Relaxed structures from a DFT study of S on Al's site at the top of the slip by 1/6[11-2] on (111) in Al (Fm-3m)

They can include metastable forms and reference structures, such as a clean host or a free molecule. Learned potentials proposed many of the starting structures, and made any amorphous part.

A guest at one site (Al119S), relaxed in r2SCAN with the slip held:
120
Lattice="8.4746 -4.8928 0 0 9.7857 0 -0.5367 1.3211 23.1766" pbc="T T T"
Al 5.66 -1.639 1.079
Al 1.424 0.822 1.105
Al 4.226 0.822 1.105
Al 7.074 0.81 1.081
Al 2.825 3.25 1.105
Al 0.019 3.253 1.097
Al 5.631 3.252 1.098
Al 1.412 5.72 1.079
Al 4.237 5.72 1.078
Al 7.05 5.703 1.08
Al -0.01 8.148 1.079
Al 2.825 8.175 1.097
Al 4.267 -0.836 3.381
Al 7.073 -0.823 3.391
Al -0.034 1.615 3.381
Al 5.685 1.615 3.381
Al 1.412 4.112 3.38
Al 4.24 4.113 3.381
Al 7.053 4.071 3.392
Al 0.001 6.524 3.392
Al 2.825 6.536 3.39
Al 5.649 6.523 3.392
Al 1.382 8.948 3.382
S 2.82 1.637 4.126
Al 7.045 -2.438 5.703
Al 5.649 -0.001 5.707
Al 7.08 2.453 5.703
Al -0.014 4.904 5.703
Al 2.824 4.895 5.708
Al 5.665 4.905 5.701
Al 1.412 7.321 5.703
Al 4.239 7.321 5.705
Al -0.001 9.785 5.707
Al 2.826 -0.105 5.76
Al 1.32 2.499 5.763
Al 4.33 2.499 5.764
Al 5.638 -1.629 8.016
Al 1.417 0.817 7.99
Al 4.232 0.816 7.993
Al 7.053 0.825 8.017
Al -0.029 3.279 8.041
Al 2.824 3.257 7.994
Al 5.677 3.278 8.047
Al 1.408 5.699 8.016
Al 4.241 5.697 8.018
Al 7.072 5.717 8.017
Al 2.826 8.122 8.041
Al 0.012 8.157 8.018
Al 4.237 -0.818 10.33
Al 7.053 -0.81 10.341
Al 0.003 1.631 10.331
Al 2.827 1.631 10.303
Al 5.648 1.63 10.338
Al 1.41 4.079 10.33
Al 4.236 4.078 10.339
Al 7.07 4.083 10.343
Al -0.001 6.526 10.336
Al 2.824 6.514 10.342
Al 5.651 6.523 10.336
Al 1.414 8.971 10.332
Al 5.112 -1.94 12.718
Al 7.938 -1.942 12.716
Al 0.872 0.503 12.719
Al 3.698 0.509 12.713
Al 6.529 0.508 12.724
Al 2.29 2.948 12.712
Al 5.114 2.952 12.721
Al 7.937 2.95 12.722
Al 0.878 5.398 12.717
Al 3.703 5.399 12.725
Al 6.522 5.399 12.721
Al 2.288 7.847 12.716
Al 7.936 -3.572 15.035
Al 3.7 -1.123 15.029
Al 6.526 -1.126 15.034
Al 2.289 1.32 15.034
Al 5.115 1.32 15.033
Al 7.94 1.32 15.037
Al 0.877 3.767 15.031
Al 3.701 3.768 15.034
Al 6.525 3.767 15.035
Al 2.288 6.217 15.035
Al 5.112 6.215 15.037
Al 0.875 8.66 15.033
Al 6.525 -2.755 17.34
Al 2.288 -0.312 17.342
Al 5.112 -0.313 17.337
Al 7.937 -0.309 17.343
Al 0.875 2.136 17.34
Al 3.7 2.136 17.34
Al 6.527 2.138 17.34
Al 2.287 4.584 17.34
Al 5.115 4.584 17.343
Al 7.94 4.582 17.338
Al 0.874 7.029 17.34
Al 3.703 7.029 17.34
Al 7.937 -1.944 19.649
Al 0.874 0.506 19.649
Al 3.702 0.506 19.649
Al 6.524 0.507 19.647
Al 5.113 2.949 19.65
Al 2.287 2.951 19.645
Al 0.879 5.399 19.648
Al 3.698 5.399 19.648
Al 6.526 5.4 19.648
Al 2.289 7.843 19.649
Al 5.113 -1.94 19.652
Al 7.939 2.952 19.651
Al 7.945 -3.569 21.97
Al 3.695 -1.127 21.951
Al 6.527 -1.121 21.953
Al 2.288 1.32 21.955
Al 5.106 1.325 21.97
Al 7.935 1.318 21.951
Al 0.875 3.768 21.955
Al 3.701 3.769 21.955
Al 6.525 3.772 21.952
Al 2.289 6.206 21.969
Al 5.116 6.211 21.951
Al 0.88 8.658 21.952

A guest at one site (Al119S), relaxed in r2SCAN with the slip held:
120
Lattice="8.4746 -4.8928 0 0 9.7857 0 -0.5367 1.3211 23.1766" pbc="T T T"
S 1.409 0.809 0.394
Al 5.639 -1.623 1.112
Al 8.444 -1.61 1.122
Al 4.271 0.832 1.122
Al 7.063 0.815 1.11
Al 2.856 3.282 1.121
Al 5.661 3.269 1.11
Al 1.413 5.695 1.113
Al 4.236 5.709 1.11
Al 7.029 5.726 1.123
Al 0 8.118 1.123
Al 2.826 8.12 1.123
Al 4.217 -0.807 3.405
Al 7.052 -0.807 3.423
Al 0.011 1.624 3.4
Al 2.815 1.624 3.4
Al 5.663 1.637 3.422
Al 1.412 4.056 3.405
Al 4.248 4.085 3.423
Al 7.082 4.088 3.405
Al 0 6.511 3.424
Al 2.825 6.512 3.422
Al 5.637 6.53 3.422
Al 1.412 8.982 3.399
Al 7.07 -2.45 5.709
Al 2.826 -0.002 5.724
Al 5.649 -0.004 5.727
Al 1.412 2.448 5.725
Al 4.23 2.443 5.709
Al 7.06 2.448 5.728
Al 0.005 4.895 5.727
Al 2.821 4.895 5.727
Al 5.65 4.889 5.727
Al 1.413 7.348 5.711
Al 4.239 7.343 5.728
Al -0.001 9.784 5.724
Al 5.651 -1.632 8.034
Al 1.413 0.816 8.037
Al 4.237 0.817 8.031
Al 7.062 0.815 8.029
Al -0.002 3.262 8.031
Al 2.827 3.261 8.031
Al 5.65 3.261 8.033
Al 1.412 5.71 8.032
Al 4.237 5.708 8.029
Al 7.062 5.71 8.03
Al 0.002 8.154 8.033
Al 2.822 8.154 8.033
Al 4.238 -0.816 10.345
Al 0.001 1.631 10.348
Al 2.826 1.631 10.348
Al 5.651 1.63 10.348
Al 1.413 4.08 10.344
Al 4.236 4.078 10.349
Al 7.06 4.076 10.349
Al -0.002 6.525 10.35
Al 2.827 6.524 10.348
Al 5.65 6.522 10.35
Al 1.413 8.969 10.349
Al 7.063 -0.813 10.35
Al 5.113 -1.94 12.73
Al 7.937 -1.941 12.732
Al 0.875 0.506 12.733
Al 3.699 0.506 12.733
Al 6.526 0.507 12.731
Al 2.289 2.953 12.729
Al 5.114 2.952 12.73
Al 7.937 2.951 12.733
Al 0.877 5.397 12.733
Al 3.702 5.399 12.732
Al 6.525 5.399 12.736
Al 2.289 7.843 12.732
Al 3.699 -1.127 15.048
Al 6.525 -1.126 15.043
Al 2.286 1.321 15.05
Al 5.114 1.321 15.048
Al 7.939 1.321 15.048
Al 0.875 3.766 15.049
Al 3.699 3.768 15.044
Al 6.525 3.767 15.049
Al 2.289 6.213 15.048
Al 5.113 6.215 15.048
Al 0.875 8.661 15.044
Al 7.94 -3.571 15.052
Al 5.12 -0.315 17.349
Al 5.106 4.578 17.347
Al 0.875 7.038 17.348
Al 6.526 -2.756 17.354
Al 2.288 -0.311 17.353
Al 7.938 -0.31 17.355
Al 0.875 2.138 17.379
Al 3.7 2.138 17.354
Al 6.526 2.137 17.353
Al 2.289 4.583 17.354
Al 7.938 4.582 17.353
Al 3.702 7.028 17.353
Al 3.728 0.491 19.639
Al 0.876 5.429 19.64
Al 6.498 5.383 19.639
Al 5.12 -1.949 19.664
Al 7.943 -1.942 19.687
Al 0.876 0.511 19.686
Al 6.537 0.504 19.664
Al 2.283 2.95 19.688
Al 5.105 2.943 19.664
Al 7.934 2.961 19.664
Al 3.689 5.397 19.664
Al 2.292 7.854 19.664
Al 2.376 1.272 21.92
Al 0.876 3.868 21.922
Al 7.849 6.164 21.918
Al 3.716 -1.136 21.976
Al 6.526 -1.125 21.972
Al 5.13 1.314 21.976
Al 7.936 1.339 21.975
Al 3.699 3.767 21.973
Al 6.51 3.756 21.979
Al 2.29 6.232 21.976
Al 5.096 6.207 21.977
Al 0.876 8.659 21.972
